Relaxed structures: amorphous Si69B24Al7 oxynitride with 23% N

A learned potential made each cell by melting and quenching, and DFT then relaxed it at 0 K.

A cell of the glass, with its volume free (Al3B9N14O47Si25), relaxed in r2SCAN+rVV10:
98
Lattice="10.9825 0 0 0 10.9825 0 0 0 10.9825" pbc="T T T"
Si 4.323 1.314 0.021
O 9.461 3.597 0.022
N 3.691 10.766 0.298
O 1.206 8.788 0.587
O 8.839 1.274 0.889
O 10.323 5.747 1.286
O 4.377 2.042 1.509
Si 9.697 7.229 1.461
Si 5 7.57 1.488
Al 6.181 2.346 1.552
O 1.913 2.446 1.598
O 6.081 4.088 1.586
O 10.761 10.723 1.739
O 3.631 8.298 1.839
O 6.144 8.695 1.78
Si 0.613 9.354 1.963
Al 3.462 9.99 2.042
Si 9.289 0.278 2.076
B 5.085 4.85 2.079
O 8.281 7.316 2.221
O 8.278 10.034 2.161
O 3.763 4.361 2.29
Si 3.252 2.848 2.407
O 10.64 8.148 2.438
N 5.213 6.237 2.52
Si 7.507 8.693 2.621
O 1.775 9.844 3.025
O 4.372 10.782 3.278
N 9.198 1.286 3.436
N 6.305 1.731 3.356
N 0.154 3.672 3.768
O 3.53 2.217 3.871
Si 4.79 1.122 4.074
Si 4.635 6.381 4.119
Si 7.723 1.646 4.228
O 7.362 8.819 4.221
Si 10.158 2.442 4.27
O 3.034 6.406 4.316
O 8.577 3.116 4.782
B 0.968 3.951 4.766
O 5.35 5.067 4.81
O 5.13 7.723 4.915
Al 1.416 9.753 4.941
O 1.58 8.079 5.182
B 2.438 7.084 5.375
Si 6.494 8.371 5.512
O 10.843 10.324 5.516
O 7.551 0.833 5.614
O 10.783 1.705 5.561
N 4.894 0.941 5.816
N 1.762 4.082 5.832
O 2.494 10.748 5.876
B 5.53 4.552 6.043
B 10.496 0.468 6.144
O 6.621 3.734 6.273
Si 8.234 3.806 6.285
O 7.234 7.234 6.351
Si 6.312 0.296 6.535
O 8.843 5.274 6.473
O 6.26 9.665 6.455
Si 3.451 0.67 6.741
B 2.224 3.198 6.657
O 2.777 6.699 6.657
O 4.668 4.796 7.077
O 8.901 2.773 7.302
O 9.867 0.555 7.396
N 2.743 2.196 7.4
Si 8.09 6.421 7.437
Si 3.898 6.118 7.623
B 9.181 1.591 7.954
O 6.52 0.78 8.064
O 4.932 7.314 8.133
O 9.097 7.468 8.16
N 3.731 0.393 8.468
N 7.257 5.615 8.626
B 3.109 1.715 8.732
B 6.857 4.426 8.863
O 6.455 3.218 9.035
O 0.431 7.944 9.13
O 3.33 5.894 9.16
N 8.665 1.532 9.334
Si 6.928 1.656 9.382
Si 10.008 7.234 9.46
O 10.282 5.652 9.629
Si 4.16 7.278 9.605
N 3.111 8.591 9.646
O 1.512 10.4 9.566
Si 3.178 10.302 9.711
Si 1.439 8.824 9.969
N 3.026 2.207 10.094
O 0.247 1.756 10.559
Si 9.614 2.014 10.655
N 6.04 1.468 10.825
O 1.068 4.183 10.856
O 5.08 7.092 10.911
O 9.497 7.809 10.911
Si 1.572 2.642 10.975
Si 10.549 4.798 10.969

A cell of the glass, with its volume free (Al2B9N15O48Si27), relaxed in r2SCAN+rVV10:
101
Lattice="11.0569 0 0 0 11.0569 0 0 0 11.0569" pbc="T T T"
Si 10.153 1.353 0.222
O 10.326 10.79 0.321
O 6.318 0.791 0.491
Si 5.833 2.313 0.631
O 6.942 3.513 0.555
Si 6.641 10.23 0.572
B 9.544 9.848 0.966
O 8.179 10.029 0.955
B 3.45 1.611 1.065
Si 0.623 8.097 1.141
O 0.946 6.527 1.488
O 2.386 1.119 1.71
O 10.12 1.884 1.734
N 4.521 2.424 1.696
N 10.126 8.707 1.658
O 5.725 9.438 1.651
O 1.767 8.935 1.903
O 10.836 4.407 2.218
Si 10.624 2.935 2.832
Si 0.438 5.743 2.803
Si 5.283 9.697 3.191
Si 2.013 1.227 3.319
Si 9.696 8.306 3.314
O 5.76 0.145 3.442
O 1.008 2.501 3.438
Si 4.57 2.714 3.422
O 8.125 7.849 3.376
Si 2.132 9.404 3.418
O 3.726 9.542 3.37
N 10.597 6.896 3.69
O 9.484 3.041 3.945
N 1.4 10.851 3.871
O 3.421 1.727 3.985
N 4.283 4.286 4.046
O 6.028 2.48 4.103
N 1.536 5.529 4.194
O 6.104 6.289 4.299
O 5.965 8.831 4.362
O 10.089 9.427 4.404
O 8.061 0.851 4.466
Si 7.012 7.629 4.511
O 1.774 8.26 4.543
Si 6.475 0.991 4.601
Si 2.804 4.624 4.844
Si 0.78 7.02 4.848
Si 9.086 1.965 5.097
Si 5.376 5.126 5.139
Al 0.102 10.627 5.187
N 10.426 1.179 5.721
O 2.503 3.377 5.875
O 3.752 5.674 5.901
O 7.706 7.629 5.969
O 5.91 0.574 6.055
O 8.279 2.785 6.206
O 6.368 4.64 6.286
O 0.22 7.005 6.356
O 1.024 10.211 6.623
B 10.527 1.63 7.083
Al 7.988 4.235 7.066
O 9.583 5.103 7.196
Si 1.804 3.423 7.347
B 7.643 7.479 7.317
O 8.913 10.013 7.303
Si 3.019 5.932 7.428
N 1.536 5.107 7.51
Si 10.963 5.884 7.516
N 0.438 2.519 7.647
O 2.791 7.495 7.583
Si 5.896 0.346 7.654
B 8.638 0.168 7.851
O 6.567 6.841 7.884
B 9.516 8.954 7.956
O 5.462 9.862 7.982
N 9.594 1.208 8.104
O 8.683 7.855 8.116
Si 1.125 9.988 8.185
O 4.715 1.267 8.272
N 7.372 0.669 8.387
O 4.232 5.487 8.409
B 3.319 8.326 8.547
N 10.808 8.972 8.577
N 2.563 2.773 8.807
N 7.67 3.578 8.841
O 2.576 9.419 8.779
Si 8.336 1.989 9.003
Si 5.391 6.523 8.95
O 10.955 6.559 9.009
O 1.184 0.291 9.055
Si 1.064 1.873 9.123
N 4.592 8.019 9.237
B 5.466 9.203 9.185
Si 3.964 2.09 9.406
B 0.099 7.844 9.424
O 5.243 2.979 10.131
Si 6.655 4.077 10.075
O 6.119 5.598 10.095
O 6.297 9.578 10.193
O 0.306 2.15 10.524
O 8.756 1.765 10.564
O 0.726 8.142 10.597
O 3.575 1.294 10.772

A cell of the glass, with its volume free (Al3B9N14O49Si26), relaxed in r2SCAN+rVV10:
101
Lattice="11.1435 0 0 0 11.1435 0 0 0 11.1435" pbc="T T T"
O 8.058 3.639 0.044
N 5.347 1.537 0.11
Si 7.863 7.848 0.385
O 7.727 0.302 0.512
O 3.931 3.751 0.53
O 5.04 10.099 0.722
Si 9.08 10.671 1.001
B 1.903 0.944 1.169
Si 4.805 0.44 1.402
N 9.744 5.144 1.414
N 8.597 9.073 1.367
Si 8.669 3.787 1.5
O 4.99 5.848 1.576
N 7.12 7.13 1.744
N 3.144 0.69 1.934
O 0.868 1.427 1.924
O 9.581 2.539 1.911
Si 4.217 4.457 1.933
B 5.992 6.453 2.285
N 9.735 0.093 2.5
O 7.485 3.914 2.558
Si 10.63 1.6 2.703
O 2.819 4.611 2.718
Si 7.694 8.423 2.745
O 5.65 0.519 2.829
O 5.183 3.516 2.812
Si 10.512 5.258 2.933
O 0.238 3.86 3.2
O 0.7 6.169 3.226
B 2.733 0.666 3.296
B 6.441 3.505 3.332
O 6.417 9.271 3.28
B 9.002 11.066 3.622
Si 1.543 4.785 3.681
O 5.958 6.469 3.662
O 9.335 5.461 4.02
O 8.656 8.002 3.966
Si 6.358 10.744 4.009
O 10.764 1.573 4.307
N 2.152 0.612 4.428
N 8.051 10.895 4.489
O 6.66 3.172 4.638
B 5.12 6.645 4.731
O 4.059 5.817 4.908
Si 8.983 6.748 4.939
Si 0.788 0.97 5.345
N 1.805 4.498 5.328
O 4.376 3.265 5.372
O 5.87 10.864 5.538
B 5.721 3.429 5.614
O 5.423 7.592 5.64
Si 3.442 4.552 5.695
O 10.356 7.113 5.721
O 7.753 6.463 5.953
O 0.066 10.82 6.031
Al 7.46 10.465 6.336
O 0.978 2.053 6.509
Al 0.687 3.722 6.649
Si 6.631 7.411 6.733
O 6.134 3.999 6.765
O 7.212 8.868 7.017
O 10.255 4.306 7.05
O 8.797 0.054 7.218
O 3.607 4.772 7.321
Si 10.449 7.502 7.28
Si 10.282 10.586 7.347
O 3.045 7.767 7.534
O 10.077 9.001 7.509
O 0.734 7.099 7.933
N 5.892 6.48 8.032
O 9.378 6.601 8.076
B 2.066 7.127 8.139
Si 6.28 4.817 8.157
B 2.647 4.97 8.216
Si 9.462 5 8.239
O 1.431 4.309 8.27
N 7.938 4.444 8.613
Al 4.317 7.259 8.664
O 0.032 10.887 8.682
N 2.59 6.067 9.179
O 0.253 2.134 9.441
O 7.51 1.768 9.492
O 3.258 2.592 9.518
N 5.73 3.82 9.543
O 6.128 10.681 9.585
O 10.409 4.931 9.702
Si 7.385 3.359 9.764
O 4.367 8.564 9.773
Si 1.136 5.238 9.938
Si 0.177 0.575 10.037
Si 1.734 2.458 10.123
Si 5.517 9.42 10.436
Si 6.709 0.763 10.471
Si 4.586 2.916 10.452
O 6.801 8.419 10.497
O 8.982 6.974 10.741
O 1.466 3.92 10.831
N 1.699 0.878 10.888
O 0.55 6.385 11.002
Si 10.13 5.919 11.098
O 10.22 11.07 11.051

A cell of the glass, with its volume free (Al3B9N14O47Si25), relaxed in r2SCAN+rVV10:
98
Lattice="11.0988 0 0 0 11.0988 0 0 0 11.0988" pbc="T T T"
O 7.426 6.587 0.193
O 10.209 4.34 0.408
O 5.826 2.722 0.525
Si 0.409 5.325 0.518
O 10.698 9.729 0.654
B 0.935 10.307 0.737
O 8.313 11.014 0.731
Si 4.782 1.32 0.766
O 5.707 0.07 1.164
O 5.066 7.391 1.21
O 7.096 8.906 1.214
N 8.342 2.571 1.307
O 1.55 4.504 1.344
O 1.89 9.282 1.348
Si 6.679 7.394 1.389
O 0.925 0.379 1.63
B 5.57 3.757 1.568
O 10.999 6.485 1.591
Si 7.096 10.439 1.587
Si 9.668 3.596 1.748
O 4.278 4.068 1.855
O 4.024 1.753 2.141
N 6.683 4.059 2.312
B 3.585 3.019 2.44
B 7.509 2.84 2.502
N 10.964 2.769 2.547
Si 0.078 1.074 2.794
Si 1.171 3.872 2.799
O 7.109 6.794 2.798
Si 2.275 8.897 2.818
N 9.138 4.934 2.862
O 9.721 0.37 2.991
Si 10.492 6.041 3.116
Si 7.478 5.27 3.211
N 2.667 7.376 3.196
O 7.304 10.609 3.178
O 2.551 3.2 3.303
N 7.665 2.167 3.714
O 0.602 5.085 3.726
Si 8.368 0.562 3.821
O 2.406 10.011 3.943
O 10.245 7.256 4.14
O 0.751 0.875 4.259
B 3.016 6.943 4.388
O 6.771 5.065 4.629
Si 1.392 10.723 5.056
O 0.353 9.53 5.433
N 8.409 0.583 5.516
Al 7.652 2.255 5.544
O 3.324 6.515 5.527
Al 10.576 8.092 5.613
O 2.286 0.257 6.232
Si 6.843 5.028 6.237
O 8.2 5.893 6.456
O 7.18 3.469 6.614
B 8.44 11.004 6.749
O 5.549 5.618 6.93
O 8.615 9.65 7.031
Al 4.1 6.541 7.126
O 10.308 7.246 7.081
B 1.784 0.909 7.398
O 4.459 8.221 7.5
Si 9.07 6.43 7.694
O 8.029 0.717 7.819
N 0.533 0.707 7.918
O 5.411 1.18 7.87
B 4.094 0.871 8.025
N 2.948 1.698 8.059
O 2.922 5.909 8.226
Si 8.031 9.137 8.52
O 3.826 10.608 8.464
O 9.356 5.096 8.638
N 8.009 7.446 8.625
Si 6.672 0.481 8.651
Si 4.849 9.191 8.688
N 6.444 9.869 8.712
B 8.305 4.441 9.222
O 7.056 5.046 9.293
Si 0.513 0.821 9.564
Si 2.777 2.359 9.656
Si 2.586 5.423 9.698
Si 7.012 6.607 9.715
O 5.517 7.246 9.705
O 8.972 9.638 9.712
O 8.361 3.218 9.801
O 3.202 3.902 9.918
O 6.883 1.191 10.088
O 1.237 2.227 10.103
O 1.007 5.591 10.143
Si 3.1 10.585 10.122
O 10.152 0.788 10.306
N 4.036 9.137 10.272
N 1.459 10.646 10.393
N 3.771 1.106 10.555
O 3.275 6.411 10.797
Si 7.539 2.414 10.92
Si 4.348 7.573 10.869
Si 9.568 10.513 10.93

A cell of the glass, with its volume free (Al2B9N15O48Si27), relaxed in r2SCAN+rVV10:
101
Lattice="10.9662 0 0 0 10.9662 0 0 0 10.9662" pbc="T T T"
O 6.293 5.324 0.038
Si 4.947 6.168 0.048
Si 3.182 3.757 0.147
B 7.56 4.899 0.29
O 5.472 10.627 0.343
N 3.917 2.198 0.542
O 5.274 7.69 0.545
O 10.448 2.606 0.61
O 8.178 0.278 0.73
N 3.775 5.259 0.87
N 1.712 4.003 1.014
O 7.766 4.054 1.326
O 1.107 9.123 1.347
Si 2.717 9.487 1.477
Si 0.621 2.963 1.718
Al 6.825 10.89 1.709
Si 2.421 5.293 1.901
O 3.303 10.904 1.944
Si 3.149 1.539 2.001
O 1.258 6.42 2.035
O 1.519 1.697 2.177
O 6.096 1.241 2.498
Si 1.256 7.965 2.527
O 6.857 9.394 2.472
Si 7.131 4.408 2.804
N 2.892 8.401 2.806
O 5.544 4.156 2.986
O 7.368 5.983 2.989
O 0.113 3.686 3.243
N 3.975 2.133 3.346
B 7.77 8.91 3.335
O 9.078 9.423 3.293
B 5.236 1.372 3.515
N 2.753 4.622 3.455
N 5.204 6.984 3.648
B 6.57 6.953 3.63
O 0.113 8.138 3.654
O 7.936 3.458 3.795
Si 4.218 3.763 3.781
B 10.154 9.081 4.014
Si 4.013 8.002 4.084
O 7.474 7.924 4.205
Al 9.516 3.202 4.322
O 9.825 1.483 4.356
Si 1.37 4.222 4.363
O 5.423 0.782 4.734
O 4.434 9.418 4.825
O 2.741 0.478 5.197
O 0.923 5.535 5.195
O 1.629 2.963 5.326
N 10.374 9.778 5.297
O 4.403 3.884 5.404
N 3.05 7.319 5.376
Si 4.264 10.858 5.437
Si 10.073 0.532 5.583
O 9.793 4.207 5.7
Si 1.905 1.548 6.067
O 7.63 5.772 6.089
Si 1.731 6.58 6.124
O 0.456 0.925 6.411
B 3.826 6.711 6.428
O 5.998 2.58 6.619
B 5.023 3.6 6.559
O 5.155 6.779 6.612
O 8.923 0.585 6.728
Si 10.794 9.006 6.697
Si 8.807 4.805 6.824
O 0.61 7.654 6.75
Si 6.7 6.754 6.997
O 4.416 0.011 7.063
B 7.108 2.962 7.193
O 7.204 8.317 7.233
N 2.838 5.97 7.288
N 2.688 1.747 7.585
N 8.159 3.504 7.683
O 4.821 4.242 7.722
B 3.811 0.861 7.941
O 9.414 5.88 7.966
O 10.336 9.754 8.022
Si 9.216 0.049 8.227
Si 3.656 5.098 8.494
O 6.871 6.098 8.489
O 0.331 3.15 8.779
Si 7.224 8.886 8.777
Si 1.897 2.576 8.891
N 7.794 10.466 8.959
O 4.257 0.844 9.233
Si 8.352 6.28 9.161
O 5.673 8.925 9.318
N 2.912 3.853 9.432
N 9.47 1.206 9.473
O 4.326 6.18 9.495
O 8.279 7.876 9.567
Si 10.772 2.135 10.018
O 1.372 1.501 10.068
Si 7.939 0.735 10.201
O 6.556 1.697 10.215
O 8.588 5.33 10.452
Si 5.031 1.213 10.586
Si 4.952 9.081 10.743
O 3.354 9.24 10.942

A cell of the glass, with its volume free (Al3B9N14O49Si26), relaxed in r2SCAN+rVV10:
101
Lattice="11.2241 0 0 0 11.2241 0 0 0 11.2241" pbc="T T T"
N 0.994 8.824 0.144
Si 2.115 7.471 0.168
O 2.433 0.157 0.663
Si 6.229 3.523 0.811
O 10.473 4.673 0.947
O 3.541 7.861 0.857
O 6.191 8.214 0.858
Si 9.206 3.665 1.046
N 6.257 1.843 1.081
Si 4.968 7.124 1.066
O 7.666 4.227 1.204
N 0.974 6.812 1.326
B 0.379 8.157 1.27
O 6.573 10.747 1.318
O 3.223 2.196 1.527
B 2.466 1.071 1.669
N 4.967 4.223 1.653
O 1.934 4.391 1.665
Si 0.53 5.263 1.823
Si 6.8 9.161 1.994
Si 3.367 3.711 2.077
O 8.376 9.032 2.218
O 9.805 0.009 2.307
O 9.489 2.646 2.275
O 10.858 8.701 2.256
Si 6.375 0.859 2.428
O 1.767 0.839 2.82
N 5.026 6.685 2.75
Si 9.737 9.673 2.838
Si 9.241 1.312 3.109
Si 5.186 5.049 3.149
O 4.976 0.649 3.17
O 11.123 5.114 3.313
O 7.636 1.067 3.363
O 6.049 9.193 3.383
N 3.802 4.125 3.713
O 6.526 4.697 4.016
Al 5.234 7.885 4.247
Si 1.953 1.174 4.391
B 4.672 0.46 4.49
N 9.886 9.858 4.523
O 9.904 1.391 4.586
O 1.78 2.751 4.736
O 3.423 0.759 4.932
Si 0.175 5.431 4.872
Si 2.703 4.09 4.951
O 1.814 5.422 4.965
O 8.561 6.135 5.122
O 0.92 0.252 5.187
O 10.785 6.901 5.245
Si 10.551 0.048 5.251
Si 7.037 5.59 5.306
O 4.152 8.756 5.3
O 5.647 0.157 5.372
O 6.019 6.815 5.404
B 9.454 7.081 5.526
O 10.838 4.372 5.944
B 9.615 9.427 5.904
O 9.087 8.218 6.223
N 3.553 3.922 6.503
O 7.115 4.492 6.512
B 3.899 8.988 6.587
N 10.032 10.576 6.748
B 4.216 2.8 6.804
Si 5.407 0.174 6.978
O 4.766 1.764 7.239
N 4.342 10.231 7.46
O 6.898 0.39 7.562
Al 0.141 4.488 7.58
N 3.067 8.389 7.585
N 1.535 5.645 7.693
B 6.921 4.216 7.827
O 0.692 0.875 7.902
Si 2.706 4.54 7.976
O 1.635 3.238 8.122
Si 10.474 0.101 8.22
O 7.21 2.947 8.303
B 3.272 9.612 8.31
Al 1.862 7.27 8.361
Si 7.663 1.409 8.569
N 9.361 1.365 8.613
O 6.345 5.202 8.61
O 10.181 4.011 8.72
O 0.512 8.308 8.687
Si 1.391 1.864 8.972
O 3.849 4.606 9.1
N 2.498 10.063 9.471
O 2.811 1.485 9.617
Si 10.02 2.664 9.572
O 10.84 10.505 9.581
Si 5.269 4.996 9.817
Si 0.834 9.418 9.791
O 7.194 0.785 10.017
O 2.411 6.813 9.99
O 0.284 2.196 10.102
Si 3.134 0.089 10.425
O 5.798 3.615 10.487
O 4.755 0.042 10.617
O 9.098 2.853 10.874
O 5.202 6.153 10.947
Si 6.148 0.585 11.174
